Relaxed structures from a DFT study of the reaction Si-H + H2O → Si-OH + H2 of one molecule with one Si-H bond in hydrogenated amorphous silicon carbonitride (SiCN:H) with 21% H (modelled as Si46N32C26H28)

They can include metastable forms, forms that only their symmetry keeps from distorting, and reference structures, such as a clean host or a free molecule. Many lattices were held, and may come from another functional. Learned potentials proposed many of the starting structures, and made any amorphous part.

A cell of the film with the gas or its products, at a minimum along the reaction's path (26 C, 30 H, 32 N, 1 O and 46 Si atoms), relaxed in r2SCAN+rVV10:
135
Lattice="10.6766 -0.1583 -0.1676 -0.1569 11.6929 0.0446 -0.16 0.0459 11.3852" pbc="T T T"
Si 6.558 5.172 0.177
H 1.854 7.641 0.183
Si 3.739 9.558 0.172
C 6.692 11.176 0.172
H 2.044 1.347 0.267
C 3.674 11.348 0.301
H 7.448 0.366 0.431
N 5.633 6.673 0.443
Si 4.682 3.005 0.481
H 10.538 4.767 0.515
H 1.415 11.093 0.777
H 10.55 7.061 1.222
C 9.487 7.334 1.239
H 6.978 3.095 1.345
H 1.817 4.025 1.277
C 6.163 3.834 1.353
Si 9.345 9.151 1.422
N 4.893 9.082 1.524
H 9.847 0.627 1.666
N 3.884 2.119 1.742
Si 6.151 10.324 1.794
H 8.974 6.683 1.945
Si 4.987 7.386 1.936
Si 3.959 0.403 2
H 2.608 8.035 1.954
Si 1.033 11.169 2.185
H 2.62 6.321 2.286
H 0.506 1.852 2.379
H 5.933 4.081 2.392
C 7.747 9.524 2.367
N 0.082 9.74 2.438
C 0.047 0.863 2.489
C 3.14 7.26 2.514
H 6.262 0.857 2.6
H 3.881 2.653 2.615
H 6.926 6.061 2.672
C 5.643 0.011 2.956
H 3.81 4.799 2.976
H 8.062 10.334 3.061
N 2.524 11.496 3.115
C 6.274 6.731 3.248
Si 7.381 8.257 3.689
H 1.371 4.34 3.813
Si 10.393 8.972 3.83
N 3.902 4.838 3.989
Si 10.262 0.409 4.069
H 8.573 1.96 4.08
N 9.057 7.871 4.228
H 0.953 8.393 4.207
N 8.687 0.992 4.381
Si 2.931 7.677 4.352
H 1.42 1.99 4.647
Si 5.215 5.837 4.638
N 9.98 10.404 4.652
H 6.225 1.993 4.766
Si 2.32 4.93 4.795
Si 2.962 11.179 4.792
Si 5.859 0.562 4.946
N 6.459 9.126 4.877
N 4.38 7.195 5.144
C 3.285 9.383 5.069
N 0.661 1.607 5.21
N 1.797 6.586 5.171
H 7.532 6.548 5.582
Si 4.917 8.717 5.572
N 4.258 0.494 5.685
Si 8.775 7.286 5.841
N 1.743 11.138 5.973
Si 8.634 0.86 6.107
H 9.491 2.99 6.132
H 2.083 2.98 6.171
Si 9.981 9.861 6.326
C 7.076 -0.08 6.415
C 2.474 3.978 6.35
C 5.559 5.226 6.383
Si 7.002 9.711 6.438
H 6.513 4.699 6.541
Si 1.05 0.701 6.641
N 9.953 6.28 6.619
Si 0.876 7.079 6.557
N 0.642 8.811 6.576
Si 2.164 9.614 6.554
N 8.805 2.496 6.707
C 10.063 -0.113 6.932
C 8.549 8.844 6.909
Si 4.279 3.977 7.018
H 7.708 5.991 7.285
C 5.553 8.834 7.322
Si 4.125 1 7.472
N 4.962 2.495 7.647
Si 5.575 6.852 7.693
C 2.201 1.002 8.145
Si 2.052 4.71 8.074
C 1.457 6.476 8.233
C 7.348 6.508 8.171
Si 6.956 0.324 8.276
C 2.786 9.533 8.3
Si 8.932 2.707 8.419
N 3.66 4.595 8.434
Si 10.262 6.054 8.372
Si 8.233 8.057 8.585
Si 4.601 9.804 8.592
Si 9.852 -0.077 8.729
N 9.164 4.438 8.838
C 5.022 11.609 8.754
N 7.368 1.969 8.854
N 10.142 1.603 9.082
Si 1.949 11.028 9.083
N 8.084 11.07 9.114
Si 5.844 2.707 9.242
C 4.425 6.92 9.235
Si 2.617 7.762 9.179
N 1.31 3.827 9.318
Si 1.178 2.137 9.384
Si 7.642 5.163 9.357
C 9.798 7.508 9.497
N 0.323 10.688 9.487
C 6.055 4.414 9.838
Si 4.361 5.145 9.807
C 7.29 8.401 10.212
H 10.152 4.472 10.323
N 4.7 9.331 10.279
Si 5.54 7.845 10.438
Si 0.065 9.206 10.401
Si 5.112 0.231 10.622
N 5.086 1.971 10.62
Si 7.757 10.171 10.567
C 1.913 8.526 10.891
N 1.626 2.127 11.014
N 7.96 5.654 10.989
Si 8.612 7.224 10.951
N 3.538 4.347 11.143
Si 1.82 3.83 11.179
O 0.149 4.847 11.216
N 9.389 9.809 11.218

A cell of the film with the gas or its products, at a minimum along the reaction's path (26 C, 30 H, 32 N, 1 O and 46 Si atoms), relaxed in r2SCAN+rVV10:
135
Lattice="10.6766 -0.1583 -0.1676 -0.1569 11.6929 0.0446 -0.16 0.0459 11.3852" pbc="T T T"
H 9.931 2.478 -0.008
H 9.217 3.841 0.181
Si 6.592 5.193 0.197
H 1.882 7.669 0.208
Si 3.767 9.585 0.192
C 6.724 11.205 0.193
H 2.195 1.508 0.27
C 3.696 11.38 0.316
H 7.478 0.399 0.443
H 1.233 4.782 0.397
O 9.247 2.927 0.516
Si 4.738 3.019 0.513
N 5.661 6.695 0.46
H 1.445 11.121 0.797
H 10.547 7.025 1.253
C 9.499 7.35 1.268
H 7.032 3.145 1.37
C 6.195 3.86 1.378
Si 9.377 9.166 1.443
N 4.925 9.111 1.542
H 9.848 0.636 1.716
N 3.895 2.151 1.761
Si 6.184 10.354 1.814
Si 3.984 0.427 2.022
H 8.965 6.701 1.961
Si 5.018 7.415 1.956
H 2.638 8.071 1.976
Si 1.056 11.193 2.202
H 2.64 6.36 2.306
H 0.487 1.878 2.397
H 5.961 4.119 2.413
C 7.779 9.553 2.389
C 0.066 0.874 2.511
C 3.169 7.294 2.536
N 0.116 9.756 2.457
H 6.292 0.888 2.617
H 3.932 2.675 2.641
H 6.957 6.088 2.698
C 5.669 0.044 2.973
H 3.864 4.846 2.992
H 8.095 10.365 3.078
N 2.55 11.523 3.137
C 6.304 6.761 3.27
Si 7.413 8.287 3.711
H 1.415 4.376 3.805
Si 10.424 8.994 3.849
N 3.941 4.871 4.006
Si 10.29 0.43 4.089
H 8.594 1.965 4.07
H 0.983 8.415 4.232
N 9.085 7.899 4.253
N 8.713 1.005 4.396
Si 2.956 7.71 4.375
H 1.444 2.015 4.669
Si 5.247 5.872 4.662
N 10.018 10.425 4.675
H 6.258 2.02 4.789
Si 2.354 4.966 4.8
Si 2.987 11.211 4.815
N 6.488 9.155 4.898
Si 5.888 0.59 4.967
C 3.31 9.416 5.092
N 0.686 1.634 5.234
N 1.826 6.615 5.195
N 4.407 7.229 5.163
H 7.557 6.575 5.602
Si 4.944 8.751 5.591
N 4.285 0.527 5.706
Si 8.802 7.307 5.864
N 1.777 11.173 6.008
Si 8.659 0.882 6.121
H 9.481 3.034 6.136
H 2.119 3.015 6.191
Si 10.008 9.885 6.348
C 7.102 -0.058 6.435
C 2.512 4.015 6.353
C 5.582 5.262 6.413
Si 7.031 9.735 6.461
H 6.537 4.739 6.573
N 9.979 6.302 6.64
Si 0.893 7.11 6.582
N 0.67 8.84 6.6
Si 2.191 9.644 6.579
Si 1.069 0.73 6.666
N 8.832 2.508 6.724
C 8.577 8.867 6.935
C 10.086 -0.089 6.953
Si 4.31 4.006 7.044
H 7.724 6.034 7.305
C 5.576 8.865 7.341
Si 4.154 1.029 7.493
N 4.988 2.524 7.668
Si 5.6 6.893 7.712
Si 2.081 4.764 8.049
C 2.219 1.036 8.182
C 7.364 6.547 8.194
Si 6.982 0.349 8.293
C 1.478 6.504 8.252
C 2.812 9.563 8.325
Si 8.945 2.748 8.432
Si 10.265 6.025 8.403
N 3.671 4.598 8.473
Si 8.268 8.078 8.613
Si 4.627 9.833 8.613
Si 9.872 -0.057 8.749
N 9.155 4.475 8.775
C 5.047 11.636 8.774
N 7.391 1.991 8.864
N 10.157 1.628 9.112
Si 1.971 11.054 9.112
N 8.107 11.093 9.136
Si 2.639 7.791 9.201
Si 5.877 2.729 9.264
N 1.287 3.877 9.28
C 4.449 6.95 9.252
Si 1.177 2.164 9.399
Si 7.672 5.186 9.36
C 9.83 7.511 9.524
N 0.344 10.709 9.508
Si 4.411 5.181 9.818
C 6.084 4.438 9.851
C 7.322 8.422 10.238
N 4.729 9.358 10.299
Si 0.089 9.222 10.422
Si 5.572 7.872 10.458
Si 5.146 0.251 10.642
N 5.111 1.992 10.639
Si 7.786 10.192 10.592
C 1.941 8.552 10.912
Si 1.921 3.936 10.95
N 7.994 5.663 10.998
Si 8.645 7.232 10.976
N 1.619 2.249 11.055
N 3.59 4.365 11.175
N 9.419 9.828 11.239

A cell of the film with the gas or its products, at a minimum along the reaction's path (26 C, 30 H, 32 N, 1 O and 46 Si atoms), relaxed in r2SCAN+rVV10:
135
Lattice="10.6766 -0.1583 -0.1676 -0.1569 11.6929 0.0446 -0.16 0.0459 11.3852" pbc="T T T"
Si 6.556 5.189 0.144
H 1.836 7.648 0.148
Si 3.714 9.572 0.141
C 6.676 11.186 0.149
H 2.186 1.502 0.197
H 0.173 4.918 0.165
O 1.13 4.986 0.309
C 3.651 11.366 0.275
H 7.43 0.377 0.407
N 5.613 6.681 0.411
Si 4.699 3.006 0.453
H 1.394 11.11 0.746
H 10.503 7.004 1.201
C 9.455 7.329 1.219
H 6.981 3.122 1.319
C 6.16 3.853 1.32
Si 9.334 9.141 1.397
N 4.875 9.092 1.491
H 9.736 0.467 1.652
N 3.93 2.119 1.725
Si 6.137 10.327 1.769
H 8.917 6.683 1.911
Si 4.96 7.397 1.907
H 2.587 8.073 1.93
Si 3.947 0.397 1.975
H 1.939 2.982 2.115
Si 1.001 11.17 2.151
C 10.622 0.646 2.274
H 0.304 1.821 2.276
H 1.454 3.523 2.277
H 2.564 6.366 2.25
C 7.733 9.526 2.339
H 5.926 4.105 2.358
N 0.077 9.722 2.412
C 3.108 7.288 2.489
H 6.238 0.855 2.582
H 4.014 2.635 2.606
H 6.902 6.07 2.644
C 5.623 0.006 2.939
H 3.757 4.856 2.943
H 8.045 10.337 3.033
N 2.49 11.528 3.085
C 6.248 6.74 3.218
Si 7.364 8.263 3.664
Si 10.372 8.972 3.805
H 1.25 4.465 3.881
Si 10.215 0.399 4.035
H 8.541 1.961 4.049
N 3.853 4.868 3.957
N 9.036 7.874 4.206
H 0.933 8.408 4.209
Si 2.91 7.715 4.327
N 8.646 0.993 4.357
H 1.383 1.987 4.587
Si 5.181 5.856 4.607
N 9.95 10.403 4.627
H 6.205 2 4.736
Si 2.285 4.991 4.788
Si 2.937 11.209 4.763
Si 5.84 0.57 4.925
N 6.447 9.142 4.851
C 3.268 9.417 5.041
N 4.366 7.228 5.102
N 0.624 1.613 5.157
N 1.795 6.643 5.186
Si 4.9 8.745 5.539
H 7.509 6.556 5.557
N 4.235 0.518 5.66
Si 8.754 7.291 5.82
N 1.721 11.164 5.947
Si 8.606 0.87 6.082
H 2.051 3.02 6.126
H 9.435 3.02 6.092
C 2.467 4.007 6.314
Si 9.954 9.873 6.303
C 7.051 -0.071 6.395
C 5.524 5.249 6.358
Si 6.985 9.721 6.416
H 6.482 4.73 6.512
Si 2.144 9.639 6.526
Si 1.013 0.723 6.602
N 9.936 6.295 6.6
Si 0.846 7.116 6.556
N 0.62 8.843 6.568
N 8.783 2.498 6.68
C 10.035 -0.099 6.903
C 8.528 8.853 6.889
Si 4.259 3.994 7
H 7.675 6.016 7.257
C 5.528 8.853 7.293
Si 4.104 1.017 7.445
N 4.941 2.512 7.62
Si 5.551 6.88 7.663
Si 2.035 4.754 7.999
C 2.167 1.02 8.123
C 7.315 6.53 8.146
C 1.431 6.494 8.215
Si 6.934 0.336 8.253
C 2.766 9.552 8.273
Si 8.907 2.735 8.39
N 3.626 4.592 8.43
Si 10.222 6.013 8.362
Si 8.22 8.061 8.565
Si 4.579 9.821 8.564
Si 9.824 -0.069 8.701
N 9.115 4.462 8.733
C 4.998 11.625 8.728
N 7.348 1.981 8.827
Si 1.914 11.037 9.043
N 10.11 1.611 9.062
N 8.06 11.079 9.091
Si 5.829 2.719 9.209
N 1.239 3.851 9.206
C 4.402 6.942 9.205
Si 2.589 7.779 9.157
Si 1.128 2.145 9.348
Si 7.631 5.172 9.316
C 9.782 7.5 9.477
N 0.294 10.694 9.457
C 6.039 4.426 9.805
Si 4.364 5.175 9.777
C 7.274 8.41 10.19
N 4.681 9.35 10.251
Si 5.524 7.863 10.411
Si 0.045 9.207 10.375
Si 7.742 10.177 10.547
Si 5.095 0.236 10.596
N 5.07 1.979 10.585
Si 1.875 3.937 10.866
N 7.953 5.653 10.949
Si 8.597 7.223 10.928
C 1.894 8.542 10.865
N 1.602 2.249 10.993
N 3.537 4.354 11.133
N 9.375 9.811 11.195

A cell of the film after the reaction, with the volatile product taken out (26 C, 28 H, 32 N, 1 O and 46 Si atoms), relaxed in r2SCAN+rVV10:
133
Lattice="10.6766 -0.1583 -0.1676 -0.1569 11.6929 0.0446 -0.16 0.0459 11.3852" pbc="T T T"
Si 6.549 5.184 0.146
H 1.832 7.644 0.148
Si 3.713 9.57 0.142
C 6.67 11.188 0.143
H 2.157 1.489 0.214
H 0.181 4.817 0.318
C 3.646 11.365 0.271
H 7.427 0.378 0.399
O 1.142 4.901 0.419
N 5.612 6.68 0.412
Si 4.676 3.007 0.461
H 1.387 11.123 0.744
H 10.502 7.017 1.205
C 9.453 7.341 1.22
H 6.963 3.113 1.325
C 6.144 3.847 1.325
Si 9.325 9.155 1.392
N 4.873 9.096 1.492
H 9.814 0.635 1.644
N 3.848 2.138 1.714
Si 6.13 10.336 1.765
H 8.917 6.696 1.914
Si 4.964 7.399 1.907
H 2.591 8.061 1.928
Si 3.932 0.414 1.974
H 2.579 6.353 2.242
Si 1.005 11.187 2.151
H 0.465 1.87 2.347
C 7.726 9.54 2.339
H 5.913 4.101 2.362
N 0.06 9.755 2.407
C 0.017 0.877 2.462
C 3.117 7.278 2.485
H 6.238 0.872 2.571
H 3.873 2.666 2.592
H 6.906 6.077 2.648
C 5.617 0.027 2.926
H 3.805 4.851 2.937
H 8.042 10.351 3.029
N 2.496 11.513 3.088
C 6.253 6.748 3.22
Si 7.361 8.274 3.662
H 1.365 4.357 3.758
Si 10.371 8.985 3.798
Si 10.238 0.421 4.042
N 3.891 4.858 3.952
H 8.548 1.968 4.052
N 9.034 7.888 4.204
H 0.931 8.406 4.177
Si 2.905 7.694 4.321
N 8.661 0.998 4.351
H 1.397 2.001 4.623
Si 5.195 5.859 4.612
N 9.962 10.416 4.623
H 6.203 2.006 4.74
Si 2.304 4.952 4.747
N 6.436 9.142 4.849
Si 2.935 11.197 4.766
Si 5.835 0.576 4.921
C 3.259 9.402 5.04
N 1.774 6.601 5.142
N 4.355 7.214 5.115
N 0.635 1.622 5.185
Si 4.892 8.736 5.542
H 7.506 6.563 5.552
N 4.232 0.512 5.659
Si 8.752 7.294 5.815
N 1.723 11.158 5.955
Si 8.609 0.866 6.078
H 2.07 3.002 6.143
H 9.432 3.016 6.094
C 2.467 4.002 6.302
Si 9.956 9.871 6.297
C 7.05 -0.071 6.389
C 5.533 5.247 6.361
Si 6.98 9.721 6.413
H 6.489 4.725 6.52
Si 0.843 7.095 6.529
N 0.618 8.826 6.546
Si 2.139 9.629 6.527
Si 1.018 0.716 6.617
N 9.929 6.288 6.59
N 8.778 2.494 6.68
C 10.036 -0.104 6.904
C 8.526 8.854 6.885
Si 4.262 3.993 6.995
H 7.676 6.016 7.258
C 5.526 8.851 7.293
Si 4.101 1.015 7.446
N 4.939 2.509 7.619
Si 5.552 6.877 7.664
Si 2.033 4.748 7.996
C 2.168 1.019 8.131
C 7.316 6.529 8.147
Si 6.931 0.336 8.249
C 1.429 6.49 8.199
C 2.761 9.548 8.273
Si 8.902 2.733 8.389
N 3.624 4.585 8.425
Si 10.22 6.013 8.353
Si 8.219 8.062 8.563
Si 4.576 9.818 8.564
Si 9.822 -0.071 8.701
N 9.111 4.46 8.73
C 4.995 11.623 8.726
N 7.343 1.979 8.829
N 10.107 1.61 9.06
Si 1.918 11.036 9.057
N 8.055 11.079 9.086
Si 5.824 2.718 9.214
N 1.24 3.856 9.221
C 4.399 6.938 9.204
Si 2.587 7.776 9.152
Si 7.63 5.171 9.319
Si 1.124 2.146 9.351
C 9.781 7.498 9.474
N 0.293 10.693 9.457
C 6.036 4.425 9.805
Si 4.36 5.171 9.772
C 7.271 8.408 10.188
N 4.678 9.346 10.25
Si 5.521 7.859 10.41
Si 0.041 9.206 10.373
Si 7.736 10.177 10.541
Si 5.09 0.238 10.594
N 5.061 1.98 10.592
Si 1.875 3.919 10.887
Si 8.595 7.221 10.928
C 1.89 8.537 10.863
N 1.599 2.235 10.993
N 7.949 5.652 10.954
N 3.534 4.358 11.128
N 9.368 9.816 11.188

A cell of the film with the gas or its products, at a minimum along the reaction's path (26 C, 30 H, 32 N, 1 O and 46 Si atoms), relaxed in r2SCAN+rVV10:
135
Lattice="11.1336 0.1343 0.0898 0.134 11.1444 -0.0813 0.0886 -0.0813 11.3627" pbc="T T T"
C 9.53 6.245 0.074
H 1.143 1.579 0.226
H 4.372 6.611 0.167
H 10.237 5.446 0.325
Si 7.765 5.898 0.344
H 8.57 1.431 0.445
C 10.96 10.096 0.413
C 4.803 10.64 0.401
Si 1.563 10.319 0.54
N 6.989 7.416 0.768
Si 3.497 1.073 0.927
Si 6.252 3.492 0.949
C 9.697 7.53 0.934
C 1.637 0.944 0.972
C 8.237 10.218 0.96
Si 6.668 11.161 1.044
Si 4.107 8.863 1.188
N 7.607 4.522 1.413
N 6.425 1.825 1.485
Si 8.025 8.513 1.56
H 4.979 5.349 1.796
Si 9.845 10.57 1.762
H 1.014 6.021 1.881
C 2.467 9.426 1.927
H 3.97 3.953 2.08
C 5.01 4.298 2.131
N 10.258 0.945 2.515
Si 10.14 7.238 2.605
N 6.32 10.86 2.647
Si 0.921 1.242 2.683
C 3.776 1.284 2.742
N 0.533 6.364 2.716
N 4.827 8.231 2.672
Si 5.561 1.249 2.925
Si 8.431 4.609 3.012
N 9.892 3.739 3.125
N 10.472 9.084 3.055
N 1.667 2.985 3.167
N 8.843 6.272 3.316
Si 1.14 9.261 3.317
Si 3.25 10.709 3.251
Si 5.88 9.453 3.392
Si 9.681 2.058 3.641
C 7.557 8.66 3.551
C 1.482 10.986 3.815
Si 0.325 3.743 4.035
Si 5.545 4.551 3.97
N 3.045 6.142 4.009
H 10.088 9.303 3.986
H 8.161 9.464 3.985
Si 3.106 2.491 4.059
Si 4.346 7.284 4.103
Si 1.392 6.539 4.172
C 5.861 6.331 4.416
Si 7.618 7.003 4.351
C 7.263 3.968 4.491
C 4.536 10.198 4.455
N 5.765 1.549 4.567
N 11.042 2.327 4.703
N 1.294 8.197 4.683
N 8.671 1.447 4.952
C 4.232 3.788 5.139
Si 7.154 2.219 5.236
Si 4.533 0.647 5.433
N 2.918 1.41 5.444
C 0.956 5.128 5.362
Si 2.929 5.053 5.404
H 5.81 6.178 5.509
Si 1.483 0.366 5.638
N 8.219 6.481 5.934
Si 10.01 2.019 6.012
H 10.07 4.394 5.963
C 3.917 7.949 5.957
H 6.433 8.908 6.035
Si 5.013 9.395 6.038
Si 7.806 4.776 6.172
Si 2.148 8.524 6.202
C 9.39 3.745 6.531
H 4.221 7.134 6.621
N 2.255 10.208 6.577
N 11.187 0.917 6.661
H 7.865 7.029 6.722
H 3.176 5.617 6.752
N 6.493 2.184 6.878
Si 5.297 3.479 6.95
H 10.15 9.395 6.854
C 5.038 11.027 6.962
Si 0.579 5.833 7.323
N 6.47 4.72 7.401
H 8.697 0.072 7.498
C 1.081 7.694 7.548
Si 3.356 10.869 7.801
Si 6.318 0.756 7.878
H 2.458 2.062 7.99
H 1.614 5.021 8.032
Si 0.376 0.866 8.246
Si 10.82 9.106 8.155
Si 9.797 3.881 8.282
C 8.043 0.265 8.364
N 4.389 3.179 8.394
H 1.745 7.597 8.43
C 2.179 1.15 8.523
H 3.578 3.784 8.531
N 10.307 5.543 8.479
N 10.463 2.329 8.749
N 3.946 9.803 9.021
N 11.136 10.668 8.989
N 8.352 3.538 9.145
Si 6.935 4.508 9.188
Si 8.83 1.872 9.333
C 9.632 8.358 9.406
N 5.634 0.899 9.509
H 2.385 1.332 9.582
Si 9.278 6.544 9.562
H 3.234 9.423 9.642
Si 8.35 9.86 9.574
Si 4.966 2.451 9.898
C 7.367 6.144 9.854
N 6.684 9.267 9.861
Si 5.289 10.411 9.975
H 3.795 7.624 10.29
N 6.073 3.621 10.525
H 1.309 5.014 10.547
Si 10.129 10.897 10.469
H 0.831 7.529 10.634
Si 6.37 7.649 10.553
H 2.295 9.807 10.662
C 9.388 1.454 11.013
H 2.566 5.774 10.99
N 3.822 2.246 11.136
C 4.53 7.542 11.1
Si 10.687 8.375 11.067
O 2.05 4.974 11.173
H 10.101 2.235 11.29
H 3.215 3.053 11.307

A cell of the film with the gas or its products, at a minimum along the reaction's path (26 C, 30 H, 32 N, 1 O and 46 Si atoms), relaxed in r2SCAN+rVV10:
135
Lattice="11.1336 0.1343 0.0898 0.134 11.1444 -0.0813 0.0886 -0.0813 11.3627" pbc="T T T"
H 3.121 3.136 0.016
C 9.539 6.283 0.149
H 4.348 6.639 0.246
H 1.146 1.613 0.301
H 10.261 5.49 0.377
Si 7.776 5.929 0.421
H 8.562 1.486 0.514
C 10.961 10.135 0.485
C 4.803 10.666 0.47
Si 1.565 10.355 0.605
N 6.999 7.448 0.846
C 1.642 0.98 1.047
Si 3.505 1.092 0.998
Si 6.261 3.519 1.014
C 9.708 7.566 1.013
C 8.246 10.257 1.044
Si 6.672 11.191 1.113
Si 4.108 8.888 1.256
N 7.614 4.548 1.484
N 6.427 1.854 1.554
Si 8.032 8.549 1.636
Si 9.852 10.61 1.841
H 4.985 5.379 1.858
H 1.064 6.269 1.973
C 2.466 9.457 1.995
H 3.979 3.979 2.149
C 5.017 4.328 2.194
N 10.267 0.989 2.591
Si 10.128 7.271 2.689
N 4.827 8.264 2.744
N 6.317 10.888 2.714
Si 0.927 1.282 2.754
C 3.782 1.315 2.811
N 0.509 6.364 2.822
Si 5.567 1.279 2.996
Si 8.432 4.638 3.086
N 10.471 9.128 3.129
N 1.672 3.028 3.237
N 9.897 3.777 3.209
Si 3.255 10.74 3.321
N 8.835 6.303 3.393
Si 1.138 9.309 3.386
Si 5.882 9.483 3.463
C 7.556 8.692 3.628
Si 9.697 2.097 3.728
C 1.489 11.028 3.883
Si 5.547 4.579 4.034
Si 3.112 2.521 4.123
Si 0.33 3.796 4.112
N 3.03 6.187 4.065
H 10.091 9.349 4.062
H 8.159 9.493 4.068
Si 4.339 7.318 4.17
Si 1.378 6.594 4.274
Si 7.607 7.034 4.426
C 5.85 6.359 4.487
C 4.541 10.229 4.525
N 5.775 1.575 4.639
C 7.263 3.997 4.562
N 11.058 2.377 4.792
N 1.295 8.256 4.756
N 8.686 1.48 5.032
C 4.226 3.811 5.19
Si 7.165 2.247 5.309
Si 2.935 5.089 5.448
Si 4.54 0.676 5.505
N 2.927 1.435 5.509
C 0.967 5.208 5.478
H 5.798 6.204 5.58
Si 1.492 0.394 5.709
H 10.075 4.438 6.039
N 8.209 6.512 6.006
C 3.908 7.986 6.029
Si 10.024 2.056 6.098
H 6.427 8.933 6.113
Si 5.009 9.427 6.11
Si 7.807 4.807 6.245
Si 2.14 8.572 6.274
N 0.065 0.801 6.644
C 9.393 3.784 6.598
N 2.272 10.247 6.643
H 1.748 2.909 6.744
H 4.227 7.182 6.697
H 3.301 5.663 6.762
H 7.867 7.062 6.797
N 6.499 2.213 6.949
H 10.077 9.435 6.925
Si 5.298 3.505 7.017
C 5.035 11.058 7.037
H 1.523 3.37 7.283
N 6.465 4.745 7.476
Si 0.573 5.931 7.474
H 8.69 0.104 7.563
C 1.047 7.786 7.616
Si 6.317 0.783 7.949
Si 3.363 10.869 7.888
H 2.605 5.429 8.23
Si 10.777 9.158 8.215
Si 0.369 0.886 8.323
Si 9.799 3.922 8.347
C 8.04 0.293 8.432
H 2.519 2.045 8.407
N 4.385 3.193 8.456
H 3.462 3.613 8.527
O 1.698 5.178 8.461
N 10.273 5.594 8.524
H 1.688 7.717 8.517
C 2.166 1.071 8.717
N 10.457 2.357 8.801
N 3.975 9.78 9.079
N 11.092 10.701 9.057
N 8.356 3.572 9.213
Si 6.941 4.54 9.26
Si 8.83 1.905 9.397
C 9.625 8.392 9.485
N 5.634 0.915 9.583
Si 9.275 6.581 9.641
Si 8.343 9.888 9.643
H 3.269 9.385 9.697
H 2.285 1.035 9.803
C 7.369 6.171 9.933
N 6.689 9.289 9.943
Si 4.971 2.47 9.963
Si 5.294 10.423 10.046
H 3.788 7.636 10.378
N 6.077 3.641 10.588
Si 6.367 7.671 10.636
Si 10.107 10.929 10.552
H 0.837 7.564 10.712
H 2.309 9.865 10.723
C 9.383 1.493 11.081
Si 10.694 8.41 11.14
N 3.828 2.264 11.202
C 4.532 7.566 11.178
H 10.102 2.27 11.349

A cell of the film after the reaction, with the volatile product taken out (26 C, 28 H, 32 N, 1 O and 46 Si atoms), relaxed in r2SCAN+rVV10:
133
Lattice="11.1336 0.1343 0.0898 0.134 11.1444 -0.0813 0.0886 -0.0813 11.3627" pbc="T T T"
H 3.137 3.145 0.028
C 9.541 6.281 0.158
H 4.334 6.645 0.226
H 1.148 1.593 0.286
H 10.26 5.487 0.391
Si 7.777 5.934 0.428
H 8.568 1.474 0.527
C 10.96 10.13 0.496
C 4.808 10.669 0.481
Si 1.564 10.343 0.619
N 6.997 7.451 0.854
C 1.645 0.971 1.042
Si 3.505 1.09 0.999
Si 6.264 3.525 1.024
C 9.706 7.563 1.026
C 8.245 10.255 1.049
Si 6.674 11.194 1.123
Si 4.111 8.89 1.265
N 7.614 4.555 1.494
N 6.427 1.859 1.56
Si 8.031 8.549 1.646
Si 9.851 10.608 1.847
H 4.983 5.382 1.868
H 1.064 6.258 1.99
C 2.468 9.453 2.009
H 3.98 3.98 2.16
C 5.018 4.331 2.204
N 10.268 0.989 2.589
Si 0.927 1.278 2.749
Si 10.128 7.272 2.703
N 6.322 10.895 2.726
C 3.777 1.317 2.813
N 0.509 6.366 2.838
N 4.83 8.268 2.756
Si 5.563 1.285 3
Si 8.433 4.643 3.096
N 10.472 9.125 3.143
N 1.667 3.025 3.234
N 9.897 3.779 3.212
Si 3.252 10.742 3.327
N 8.836 6.306 3.408
Si 1.139 9.302 3.404
Si 5.882 9.491 3.473
C 7.556 8.695 3.64
Si 9.696 2.097 3.723
C 1.486 11.027 3.888
Si 5.55 4.583 4.045
Si 3.105 2.525 4.127
Si 0.331 3.788 4.116
N 3.033 6.189 4.081
H 10.089 9.348 4.074
H 8.161 9.497 4.077
Si 4.342 7.324 4.184
Si 1.38 6.585 4.29
Si 7.608 7.037 4.439
C 5.851 6.363 4.499
C 4.537 10.24 4.532
N 5.769 1.588 4.641
C 7.266 4.003 4.571
N 11.054 2.371 4.791
N 1.292 8.247 4.778
N 8.679 1.482 5.022
C 4.23 3.815 5.203
Si 7.164 2.252 5.309
Si 4.533 0.69 5.506
N 2.915 1.451 5.515
Si 2.942 5.089 5.462
C 0.972 5.174 5.485
H 5.799 6.206 5.591
Si 1.478 0.405 5.71
H 10.07 4.431 6.046
N 8.207 6.512 6.02
C 3.918 7.997 6.04
Si 10.012 2.055 6.093
H 6.432 8.956 6.12
Si 5.012 9.444 6.118
Si 7.808 4.806 6.258
Si 2.148 8.569 6.295
C 9.39 3.778 6.609
N 11.178 0.938 6.735
H 4.236 7.194 6.71
N 2.257 10.254 6.656
H 3.286 5.688 6.772
H 7.87 7.063 6.813
N 6.512 2.219 6.949
H 10.144 9.424 6.941
Si 5.303 3.508 7.029
C 5.035 11.077 7.039
N 6.468 4.746 7.492
Si 0.585 5.872 7.466
H 8.699 0.106 7.569
C 1.083 7.736 7.641
H 2.338 2.064 7.921
Si 3.356 10.916 7.878
Si 6.323 0.794 7.953
H 2.584 5.134 8.178
Si 10.818 9.137 8.241
Si 0.357 0.888 8.323
C 8.044 0.292 8.435
H 3.385 3.283 8.436
Si 9.801 3.916 8.36
O 1.652 4.971 8.382
N 4.395 3.213 8.472
N 10.273 5.589 8.529
H 1.738 7.648 8.53
C 2.162 1.201 8.568
N 10.451 2.352 8.818
N 3.944 9.859 9.101
N 11.128 10.697 9.075
N 8.356 3.573 9.227
Si 6.947 4.549 9.273
Si 8.825 1.904 9.409
C 9.635 8.391 9.494
N 5.653 0.927 9.596
H 2.392 1.487 9.597
Si 9.284 6.579 9.646
Si 8.349 9.891 9.646
H 3.236 9.46 9.714
C 7.374 6.18 9.94
N 6.686 9.296 9.942
Si 4.982 2.482 9.971
Si 5.297 10.443 10.055
H 3.794 7.674 10.373
N 6.081 3.651 10.6
Si 6.369 7.679 10.641
Si 10.117 10.927 10.557
H 0.836 7.556 10.73
H 2.297 9.828 10.742
C 9.384 1.489 11.091
N 3.825 2.262 11.198
C 4.532 7.58 11.177
Si 10.694 8.405 11.154
H 10.099 2.27 11.359
